Relaxed structures from a DFT study of C on As's site next to interstitial H in InGaAs2 (P-4m2)

They can include metastable forms and reference structures, such as a clean host or a free molecule. Learned potentials proposed many of the starting structures, and made any amorphous part.

A periodic cell (As127CGa64HIn64), relaxed in HSE06:
257
Lattice="-16.6389 0 11.8528 16.6389 0 11.8528 0 16.6389 -11.8528" pbc="T T T"
As -0.003 14.651 -10.276
Ga -2.061 14.571 -8.881
As 2.091 16.608 -7.495
In 0 8.311 -5.918
In -4.16 12.481 -5.927
In -0.008 12.476 -5.932
In 4.199 16.622 -5.893
As -4.15 14.582 -4.361
As -0.003 14.57 -4.354
As -0.004 6.231 -4.319
As -4.157 10.4 -4.331
As -0.001 10.398 -4.332
As 4.156 10.393 -4.33
As 4.161 14.538 -4.322
As -8.323 14.563 -4.334
As 8.319 14.55 -4.334
Ga -6.237 10.401 -2.963
Ga -2.078 10.394 -2.959
Ga 2.075 10.391 -2.961
Ga -6.231 14.568 -2.981
Ga -2.082 14.562 -2.977
Ga 2.068 14.562 -2.969
Ga 6.246 14.555 -2.957
Ga -2.076 6.225 -2.943
Ga 2.044 6.196 -2.906
As -2.079 8.313 -1.589
As 2.073 8.31 -1.587
As -6.234 12.488 -1.605
As -2.078 12.482 -1.602
As 2.074 12.478 -1.6
As 6.24 12.476 -1.592
As -2.081 16.637 -1.6
As 6.233 16.637 -1.594
As 10.375 16.633 -1.608
As 1.971 4.119 -1.499
In 4.126 4.194 -0.026
In -8.317 8.318 0.002
In -4.159 8.311 0.007
In -0.002 8.258 0.011
In 4.16 8.33 -0.005
In -8.315 12.476 -0.007
In -4.158 12.479 -0.005
In -0.003 12.459 0.001
In 4.155 12.485 -0.003
In 8.322 12.481 0.002
In 12.48 12.488 0.007
In -12.513 16.605 -0.025
In -8.321 16.632 -0.009
In -4.16 16.636 -0.003
In -0.005 16.634 0.001
In -0.124 0.274 0.176
In -0.125 3.886 0.176
C -0.376 2.08 1.412
As -4.185 2.08 1.562
As -0.003 6.147 1.577
As -8.321 6.24 1.599
As -4.15 6.229 1.593
As 4.174 6.248 1.592
As 8.327 6.243 1.591
As -12.483 10.394 1.595
As -8.32 10.399 1.597
As -4.159 10.4 1.592
As -0.003 10.367 1.588
As 4.156 10.405 1.595
As 8.319 10.4 1.596
As 12.48 10.399 1.593
As 0 14.548 1.592
As -12.465 14.551 1.592
As -8.312 14.556 1.591
As -4.155 14.558 1.593
As 4.157 14.56 1.598
As 8.318 14.559 1.599
As 12.489 14.57 1.594
H 0.486 2.08 2.102
Ga -1.948 2.079 2.658
Ga 2.08 6.255 2.92
Ga -14.558 14.544 2.92
Ga -10.401 6.237 2.968
Ga -6.23 6.238 2.956
Ga -2.061 6.228 2.972
Ga 6.253 6.247 2.962
Ga -10.404 10.39 2.964
Ga -6.237 10.399 2.964
Ga -2.079 10.399 2.962
Ga 2.073 10.399 2.961
Ga 6.235 10.409 2.964
Ga 10.402 10.4 2.964
Ga 14.56 10.4 2.963
Ga -10.386 14.552 2.962
Ga -6.233 14.557 2.962
Ga -2.076 14.559 2.966
Ga 2.076 14.56 2.966
Ga 6.238 14.562 2.968
Ga 10.409 14.561 2.956
Ga 2.599 2.08 3.275
As -2.057 0.068 4.235
As -2.057 4.091 4.235
As -6.235 4.158 4.325
As 6.258 4.165 4.334
As -10.412 8.312 4.343
As -6.24 8.318 4.329
As -2.084 8.318 4.326
As 2.074 8.312 4.325
As 6.24 8.326 4.329
As 10.403 8.319 4.333
As -14.565 12.486 4.325
As -10.399 12.473 4.33
As -6.236 12.48 4.333
As -2.077 12.48 4.333
As 2.076 12.479 4.334
As 6.227 12.486 4.343
As 10.399 12.481 4.329
As 14.555 12.481 4.326
As -10.381 16.634 4.334
As -6.23 16.637 4.33
As 2.091 4.191 4.357
In -8.313 0.002 5.922
In -4.117 0.023 5.872
In -0.05 0.025 5.91
In -4.117 4.137 5.871
In -0.05 4.136 5.91
In -12.485 4.156 5.938
In -8.313 4.158 5.922
In 8.336 4.165 5.933
In 12.485 4.164 5.93
In -12.494 8.298 5.946
In -8.32 8.316 5.924
In -4.16 8.318 5.926
In -0.008 8.323 5.921
In 4.156 8.331 5.918
In 8.321 8.327 5.924
In 12.483 8.316 5.931
In -12.483 12.468 5.918
In -8.318 12.472 5.924
In -4.155 12.483 5.931
In 0 12.488 5.935
In 4.145 12.5 5.946
In 8.319 12.483 5.924
In -8.303 16.634 5.933
In -4.154 16.635 5.93
In 4.199 4.177 5.959
As -12.499 2.08 7.54
As -8.324 2.08 7.52
As -4.155 2.08 7.502
As -0.004 2.08 7.526
As 4.162 2.08 7.528
As 8.315 2.08 7.518
As 12.468 2.08 7.515
As -8.323 6.236 7.519
As -4.15 6.217 7.492
As -0.003 6.229 7.499
As 8.319 6.249 7.519
As 12.484 6.238 7.53
As 4.161 6.261 7.53
As -8.318 10.395 7.521
As -4.157 10.399 7.522
As -0.001 10.4 7.521
As 4.156 10.406 7.523
As 8.321 10.403 7.521
As -4.154 14.561 7.53
As -0.004 14.567 7.533
As -12.509 6.219 7.556
As 4.13 14.579 7.555
Ga -14.569 2.08 8.936
Ga -10.409 2.08 8.885
Ga -6.236 2.08 8.876
Ga -2.091 2.08 8.889
Ga 2.077 2.08 8.894
Ga 6.244 2.08 8.897
Ga 10.393 2.08 8.886
Ga 14.534 2.08 8.9
Ga -10.406 6.236 8.888
Ga -6.231 6.231 8.872
Ga -2.082 6.238 8.876
Ga 2.068 6.237 8.884
Ga 6.246 6.244 8.895
Ga 10.397 6.246 8.886
Ga -10.399 10.399 8.887
Ga -6.237 10.398 8.89
Ga -2.078 10.405 8.894
Ga 2.075 10.407 8.892
Ga 6.24 10.4 8.886
Ga -6.241 14.553 8.886
Ga -2.076 14.573 8.909
Ga 2.045 14.603 8.947
Ga 6.233 14.563 8.888
As -6.238 0.002 10.25
As -6.238 4.158 10.249
As 10.375 4.166 10.244
As -6.234 8.311 10.248
As -10.41 0.003 10.26
As 2.075 -0.001 10.257
As 14.56 4.149 10.274
As -10.41 4.157 10.26
As -2.081 4.162 10.253
As 2.075 4.161 10.257
As 6.233 4.162 10.259
As -10.398 8.319 10.255
As -2.078 8.317 10.251
As 2.074 8.321 10.253
As 6.239 8.323 10.261
As 10.401 8.322 10.26
As -6.238 12.477 10.26
As -2.079 12.485 10.264
As 2.073 12.489 10.265
As 6.241 12.48 10.255
In 12.455 0.003 11.827
In -8.321 4.167 11.844
In -4.16 4.163 11.85
In 12.455 4.157 11.827
In -8.315 8.323 11.846
In -4.157 8.32 11.848
In 4.16 12.469 11.848
In 4.154 0 11.855
In 8.312 -0.001 11.857
In -0.005 4.165 11.854
In 4.154 4.16 11.855
In 8.312 4.161 11.857
In -0.003 8.339 11.854
In 4.155 8.314 11.851
In -0.002 12.54 11.864
As -12.35 2.08 13.403
As -8.268 2.08 13.434
As -4.141 2.08 13.443
As 0.005 2.08 13.446
As 4.157 2.08 13.449
As 8.314 2.08 13.45
As -4.155 6.241 13.446
As 0 6.251 13.445
As -0.003 10.432 13.441
As 4.157 6.239 13.451
Ga -10.302 2.08 14.832
Ga -6.206 2.08 14.821
Ga -2.07 2.08 14.82
Ga 2.08 2.08 14.821
Ga 6.236 2.08 14.819
Ga 10.403 2.08 14.807
Ga -6.233 6.242 14.815
Ga -2.076 6.24 14.818
Ga 2.076 6.239 14.819
Ga 2.073 10.4 14.814
As -2.074 0 16.187
As 2.077 0 16.19
As 6.235 0.002 16.192
As 10.404 0.002 16.178
As -6.23 4.162 16.183
As -2.074 4.16 16.187
As 2.077 4.159 16.19
As 6.235 4.158 16.192
As -2.077 8.319 16.186
As 2.076 8.32 16.187
In 0 0.011 17.793
In 4.154 0.004 17.791
In 0 4.149 17.793
As -0.006 2.08 19.397
As -2.079 0.011 22.127
As 1.971 0.041 22.206

A periodic cell (As127CGa64HIn64), relaxed in DD-r2SCAN (8% exact exchange):
257
Lattice="-16.5781 0 11.8196 16.5781 0 11.8196 0 16.5781 -11.8196" pbc="T T T"
As -0.003 14.596 -10.242
Ga -2.055 14.517 -8.856
As 2.078 16.55 -7.482
In -0.002 8.28 -5.902
In -4.146 12.435 -5.911
In -0.009 12.43 -5.915
In 4.18 16.562 -5.88
As -0.005 6.209 -4.304
As -4.143 10.362 -4.315
As -0.002 10.36 -4.316
As 4.139 10.355 -4.314
As -8.294 14.509 -4.318
As -4.137 14.528 -4.345
As -0.004 14.517 -4.338
As 4.143 14.486 -4.308
As 8.287 14.497 -4.318
Ga -6.215 10.362 -2.955
Ga -2.072 10.356 -2.951
Ga 2.066 10.354 -2.953
Ga -6.21 14.515 -2.973
Ga -2.076 14.508 -2.969
Ga 2.059 14.508 -2.96
Ga -2.069 6.201 -2.934
Ga 2.036 6.174 -2.899
Ga 6.221 14.502 -2.95
As -2.073 8.283 -1.588
As 2.064 8.28 -1.587
As -6.213 12.442 -1.604
As -2.072 12.436 -1.601
As 2.065 12.433 -1.599
As 6.215 12.431 -1.592
As -2.075 16.576 -1.598
As 6.209 16.576 -1.593
As 10.337 16.572 -1.607
As 1.964 4.105 -1.501
In 4.111 4.179 -0.026
In -0.004 8.229 0.011
In -8.288 8.287 0.002
In -4.145 8.281 0.007
In 4.143 8.3 -0.006
In -8.286 12.43 -0.007
In -4.144 12.433 -0.005
In -0.004 12.414 0.001
In 4.138 12.439 -0.003
In 8.29 12.435 0.002
In 12.433 12.442 0.007
In -12.467 16.544 -0.026
In -8.292 16.571 -0.008
In -4.147 16.575 -0.003
In -0.007 16.573 0.002
In -0.119 0.27 0.177
In -0.119 3.875 0.177
C -0.374 2.072 1.418
As -4.17 2.072 1.561
As -0.003 6.127 1.577
As -8.291 6.217 1.598
As -4.135 6.206 1.593
As 4.158 6.225 1.591
As 8.295 6.22 1.59
As -0.004 10.329 1.587
As -12.439 10.356 1.594
As -8.291 10.361 1.596
As -4.145 10.362 1.592
As 4.14 10.367 1.594
As 8.287 10.362 1.596
As 12.433 10.36 1.592
As -12.42 14.498 1.591
As -8.283 14.503 1.59
As -4.142 14.505 1.593
As -0.001 14.495 1.591
As 4.141 14.507 1.597
As 8.287 14.506 1.598
As 12.443 14.516 1.593
H 0.488 2.072 2.11
Ga -1.944 2.072 2.658
Ga -6.208 6.215 2.948
Ga 2.072 6.232 2.913
Ga -14.506 14.49 2.913
Ga 10.37 14.507 2.948
Ga -10.364 6.214 2.96
Ga -2.055 6.206 2.964
Ga 6.228 6.224 2.954
Ga -10.367 10.352 2.956
Ga -6.216 10.361 2.955
Ga -2.073 10.361 2.954
Ga 2.065 10.361 2.952
Ga 6.211 10.371 2.956
Ga 10.362 10.361 2.955
Ga 14.505 10.362 2.954
Ga -10.35 14.498 2.954
Ga -6.212 14.504 2.954
Ga -2.07 14.506 2.957
Ga 2.068 14.506 2.958
Ga 6.214 14.509 2.96
Ga 2.572 2.072 3.253
As -2.051 0.066 4.221
As -2.051 4.078 4.221
As -6.213 4.143 4.309
As 6.233 4.15 4.318
As 2.078 4.173 4.337
As -10.375 8.282 4.327
As -6.218 8.288 4.313
As -2.078 8.288 4.31
As 2.066 8.282 4.31
As 6.216 8.295 4.314
As 10.364 8.289 4.317
As -14.512 12.44 4.31
As -10.362 12.427 4.314
As -6.214 12.434 4.317
As -2.071 12.434 4.317
As 2.067 12.433 4.318
As 6.204 12.441 4.327
As 10.36 12.435 4.313
As 14.5 12.435 4.31
As -10.345 16.573 4.318
As -6.209 16.576 4.315
In -8.284 0.002 5.905
In -4.104 0.022 5.856
In -0.051 0.024 5.894
In -12.441 4.14 5.921
In -8.284 4.143 5.905
In -4.104 4.122 5.856
In -0.051 4.12 5.894
In 8.304 4.15 5.917
In 12.438 4.148 5.914
In 4.18 4.16 5.94
In -12.449 8.268 5.929
In -8.291 8.285 5.907
In -4.146 8.287 5.909
In -0.009 8.292 5.904
In 4.14 8.301 5.902
In 8.289 8.296 5.907
In 12.437 8.285 5.915
In -12.438 12.422 5.902
In -8.289 12.427 5.907
In -4.142 12.437 5.915
In -0.002 12.442 5.918
In 8.287 12.437 5.907
In 4.129 12.455 5.929
In -8.274 16.573 5.917
In -4.14 16.575 5.914
As -12.455 2.072 7.522
As -8.294 2.072 7.502
As -4.141 2.072 7.485
As -0.005 2.072 7.51
As 4.145 2.072 7.51
As 8.283 2.072 7.501
As 12.423 2.072 7.499
As -12.465 6.196 7.537
As -8.294 6.213 7.502
As -4.137 6.194 7.475
As -0.004 6.206 7.482
As 4.143 6.237 7.512
As 8.287 6.226 7.502
As 12.438 6.215 7.513
As -8.289 10.357 7.503
As -4.143 10.361 7.504
As -0.002 10.362 7.503
As 4.139 10.368 7.505
As 8.289 10.365 7.503
As -4.14 14.508 7.513
As -0.005 14.514 7.516
As 4.114 14.526 7.537
Ga -6.21 6.208 8.847
Ga -14.517 2.072 8.91
Ga -10.372 2.072 8.859
Ga -6.215 2.072 8.851
Ga -2.085 2.072 8.864
Ga 2.067 2.072 8.869
Ga 6.219 2.072 8.872
Ga 10.354 2.072 8.861
Ga 14.481 2.072 8.877
Ga -10.369 6.213 8.862
Ga -2.076 6.214 8.851
Ga 2.059 6.214 8.859
Ga 6.221 6.22 8.87
Ga 10.358 6.223 8.861
Ga -10.362 10.361 8.861
Ga -6.215 10.36 8.865
Ga -2.072 10.366 8.869
Ga 2.066 10.369 8.867
Ga 6.216 10.362 8.861
Ga -6.22 14.5 8.861
Ga -2.069 14.521 8.885
Ga 2.036 14.548 8.92
Ga 6.209 14.509 8.862
As -10.373 0.003 10.226
As -6.217 0.002 10.217
As 2.066 -0.001 10.225
As -10.373 4.142 10.226
As -6.217 4.142 10.217
As -2.076 4.147 10.221
As 2.066 4.146 10.225
As 6.209 4.146 10.227
As 14.509 4.134 10.244
As 10.337 4.15 10.212
As -10.361 8.289 10.222
As -6.213 8.281 10.215
As -2.072 8.286 10.218
As 2.065 8.29 10.221
As 6.215 8.292 10.228
As 10.362 8.292 10.227
As -6.216 12.431 10.227
As -2.073 12.44 10.231
As 2.064 12.443 10.233
As 6.217 12.434 10.222
In 4.138 0 11.822
In 8.281 -0.001 11.823
In 12.41 0.002 11.795
In -4.147 4.147 11.817
In -0.007 4.15 11.821
In 4.138 4.145 11.822
In 8.281 4.145 11.823
In 12.41 4.142 11.795
In -8.292 4.152 11.811
In -8.286 8.293 11.813
In -4.144 8.289 11.815
In -0.004 8.309 11.82
In 4.138 8.283 11.817
In 4.143 12.423 11.814
In -0.003 12.494 11.83
As -12.313 2.072 13.369
As -8.241 2.072 13.401
As -4.129 2.072 13.409
As 0.003 2.072 13.412
As 4.141 2.072 13.415
As 8.282 2.072 13.415
As -4.142 6.218 13.412
As -0.001 6.228 13.411
As 4.141 6.216 13.417
As -0.004 10.393 13.407
Ga -10.27 2.072 14.79
Ga -6.186 2.072 14.779
Ga -2.064 2.072 14.778
Ga 2.071 2.072 14.778
Ga 6.212 2.072 14.777
Ga 10.364 2.072 14.765
Ga -6.212 6.219 14.774
Ga -2.07 6.217 14.777
Ga 2.068 6.216 14.777
Ga 2.065 10.362 14.772
As -2.068 0 16.138
As 2.068 0 16.14
As 6.211 0.002 16.142
As 10.365 0.002 16.128
As -6.209 4.147 16.134
As -2.068 4.145 16.138
As 2.068 4.144 16.14
As 6.211 4.143 16.142
As -2.071 8.289 16.137
As 2.067 8.289 16.138
In -0.001 0.01 17.742
In 4.138 0.004 17.741
In -0.001 4.134 17.742
As -0.008 2.072 19.345
As -2.069 0.011 22.063
As 1.964 0.04 22.138

A periodic cell (As127CGa64HIn64), relaxed in r2SCAN:
257
Lattice="-16.6122 0 11.8448 16.6122 0 11.8448 0 16.6122 -11.8448" pbc="T T T"
As -0.003 14.626 -10.263
Ga -2.059 14.547 -8.875
As 2.082 16.584 -7.5
In -0.001 8.297 -5.914
In -4.154 12.461 -5.923
In -0.009 12.456 -5.928
In 4.188 16.597 -5.893
As -4.145 14.558 -4.353
As -0.005 6.221 -4.312
As -4.152 10.383 -4.323
As -0.002 10.381 -4.324
As 4.148 10.376 -4.323
As -8.311 14.539 -4.326
As -0.004 14.546 -4.346
As 4.151 14.516 -4.317
As 8.304 14.527 -4.326
Ga -6.228 10.384 -2.961
Ga -2.076 10.377 -2.957
Ga 2.071 10.375 -2.959
Ga -6.223 14.545 -2.979
Ga -2.08 14.538 -2.975
Ga 2.063 14.538 -2.967
Ga 6.233 14.533 -2.957
Ga -2.073 6.214 -2.94
Ga 2.04 6.187 -2.905
As -2.077 8.3 -1.592
As 2.068 8.297 -1.591
As -6.225 12.467 -1.609
As -2.076 12.462 -1.606
As 2.07 12.459 -1.604
As 6.228 12.457 -1.597
As -2.08 16.61 -1.603
As 6.222 16.61 -1.597
As 10.359 16.607 -1.611
As 1.967 4.113 -1.504
In 4.119 4.187 -0.026
In -0.003 8.246 0.011
In -8.306 8.304 0.002
In -4.153 8.298 0.007
In 4.152 8.317 -0.006
In -0.004 12.439 0.001
In -8.303 12.455 -0.007
In -4.152 12.459 -0.005
In 4.147 12.465 -0.003
In 8.307 12.461 0.002
In 12.459 12.467 0.007
In -12.493 16.578 -0.026
In -8.309 16.605 -0.009
In -4.156 16.609 -0.003
In -0.007 16.607 0.001
In -0.119 0.271 0.179
In -0.119 3.882 0.179
C -0.375 2.076 1.423
As -4.178 2.077 1.566
As -0.003 6.139 1.581
As -8.308 6.23 1.603
As -4.144 6.219 1.597
As 4.166 6.238 1.595
As 8.312 6.233 1.594
As -12.464 10.377 1.598
As -8.308 10.382 1.6
As -4.154 10.384 1.596
As -0.004 10.351 1.592
As 4.148 10.388 1.598
As 8.304 10.384 1.6
As 12.458 10.382 1.596
As -12.446 14.527 1.595
As -8.3 14.532 1.594
As -4.15 14.534 1.597
As -0.001 14.524 1.596
As 4.15 14.537 1.601
As 8.304 14.535 1.603
As 12.469 14.546 1.597
H 0.489 2.076 2.115
Ga -1.949 2.077 2.663
Ga 2.077 6.245 2.919
Ga -14.535 14.52 2.919
Ga -10.385 6.227 2.966
Ga -6.221 6.228 2.955
Ga -2.059 6.218 2.97
Ga 6.241 6.237 2.96
Ga -10.388 10.373 2.962
Ga -6.228 10.383 2.962
Ga -2.077 10.382 2.961
Ga 2.069 10.382 2.958
Ga 6.224 10.393 2.962
Ga 10.384 10.383 2.961
Ga 14.535 10.383 2.96
Ga -10.371 14.528 2.96
Ga -6.224 14.534 2.96
Ga -2.074 14.536 2.964
Ga 2.072 14.536 2.964
Ga 6.227 14.539 2.966
Ga 10.392 14.537 2.955
Ga 2.574 2.076 3.257
As -2.055 0.067 4.228
As -2.055 4.086 4.228
As -6.226 4.151 4.317
As 2.082 4.181 4.345
As 6.246 4.158 4.326
As -10.396 8.299 4.335
As -6.231 8.305 4.321
As -2.082 8.305 4.319
As 2.07 8.299 4.318
As 6.229 8.313 4.322
As 10.385 8.306 4.325
As -14.543 12.466 4.318
As -10.383 12.453 4.322
As -6.227 12.46 4.325
As -2.075 12.46 4.326
As 2.072 12.459 4.326
As 6.216 12.466 4.335
As 10.381 12.46 4.321
As 14.53 12.46 4.319
As -10.366 16.607 4.326
As -6.222 16.61 4.323
In -8.301 0.002 5.917
In -4.112 0.022 5.869
In -0.052 0.024 5.907
In -12.466 4.149 5.934
In -4.112 4.131 5.868
In -0.052 4.129 5.907
In -8.301 4.151 5.917
In 8.321 4.158 5.929
In 12.464 4.156 5.926
In -12.475 8.285 5.942
In -8.308 8.302 5.919
In -4.154 8.305 5.922
In -0.009 8.31 5.917
In 4.148 8.318 5.914
In 8.306 8.313 5.919
In 12.462 8.302 5.928
In -12.464 12.447 5.914
In -8.306 12.452 5.92
In -4.15 12.463 5.928
In -0.001 12.468 5.931
In 4.137 12.481 5.942
In 8.304 12.463 5.919
In -8.291 16.607 5.929
In -4.148 16.609 5.926
In 4.188 4.168 5.951
As -12.481 2.077 7.539
As -8.312 2.077 7.519
As -4.15 2.077 7.502
As -0.005 2.077 7.527
As 4.153 2.076 7.527
As 8.3 2.077 7.518
As 12.449 2.077 7.516
As -8.311 6.226 7.519
As -4.145 6.207 7.492
As -0.004 6.219 7.499
As 4.151 6.25 7.528
As 8.304 6.238 7.519
As 12.464 6.228 7.531
As -8.306 10.379 7.52
As -4.152 10.382 7.522
As -0.002 10.384 7.52
As 4.148 10.389 7.522
As 8.307 10.387 7.52
As -4.148 14.538 7.531
As -0.005 14.544 7.533
As -12.49 6.209 7.555
As 4.122 14.556 7.555
Ga -14.547 2.077 8.929
Ga -10.393 2.077 8.878
Ga -6.228 2.077 8.87
Ga -2.089 2.077 8.883
Ga 2.072 2.077 8.888
Ga 6.232 2.077 8.89
Ga 10.375 2.077 8.88
Ga 14.511 2.077 8.896
Ga -10.39 6.226 8.881
Ga -6.223 6.221 8.866
Ga -2.08 6.227 8.87
Ga 2.063 6.227 8.878
Ga 6.233 6.233 8.888
Ga 10.38 6.235 8.88
Ga -10.383 10.382 8.88
Ga -6.228 10.382 8.884
Ga -2.076 10.388 8.888
Ga 2.071 10.39 8.886
Ga 6.229 10.383 8.88
Ga -6.232 14.53 8.88
Ga 6.222 14.539 8.881
Ga -2.073 14.551 8.905
Ga 2.04 14.578 8.94
As -10.394 0.003 10.247
As -6.23 0.002 10.238
As 2.07 -0.001 10.245
As -10.394 4.15 10.247
As -6.23 4.151 10.238
As -2.08 4.155 10.242
As 2.07 4.154 10.245
As 6.222 4.155 10.248
As 10.359 4.159 10.233
As -10.383 8.306 10.243
As -6.225 8.298 10.236
As -2.076 8.303 10.239
As 2.07 8.307 10.241
As 6.228 8.309 10.248
As 10.383 8.308 10.248
As -6.229 12.457 10.248
As 6.23 12.459 10.243
As 14.54 4.142 10.265
As -2.077 12.465 10.252
As 2.068 12.468 10.253
In 4.146 0 11.847
In 8.298 -0.001 11.849
In 12.436 0.002 11.82
In -8.309 4.16 11.836
In -4.156 4.156 11.842
In -0.007 4.158 11.846
In 4.146 4.153 11.847
In 8.298 4.154 11.849
In 12.436 4.151 11.82
In -8.303 8.31 11.838
In -4.152 8.306 11.84
In -0.004 8.326 11.846
In 4.147 8.3 11.842
In 4.152 12.448 11.839
In -0.003 12.52 11.856
As -12.338 2.076 13.398
As -8.258 2.077 13.43
As -4.137 2.077 13.439
As 0.003 2.077 13.442
As 4.149 2.077 13.444
As 8.3 2.077 13.445
As -4.15 6.231 13.442
As -0.001 6.241 13.44
As 4.15 6.228 13.446
As -0.004 10.415 13.436
Ga -10.291 2.076 14.822
Ga -6.199 2.077 14.811
Ga -2.068 2.077 14.81
Ga 2.076 2.077 14.81
Ga 6.225 2.077 14.809
Ga 10.386 2.077 14.797
Ga -6.224 6.231 14.805
Ga -2.075 6.229 14.808
Ga 2.072 6.229 14.809
Ga 2.069 10.383 14.803
As -2.072 0 16.172
As 2.072 0 16.173
As 6.224 0.002 16.176
As 10.387 0.002 16.162
As -6.222 4.155 16.168
As -2.072 4.153 16.172
As 2.072 4.153 16.173
As 6.224 4.151 16.176
As -2.075 8.305 16.17
As 2.072 8.306 16.171
In -0.001 0.01 17.781
In 4.146 0.004 17.779
In -0.001 4.143 17.781
As -0.008 2.077 19.388
As -2.073 0.011 22.11
As 1.967 0.04 22.185
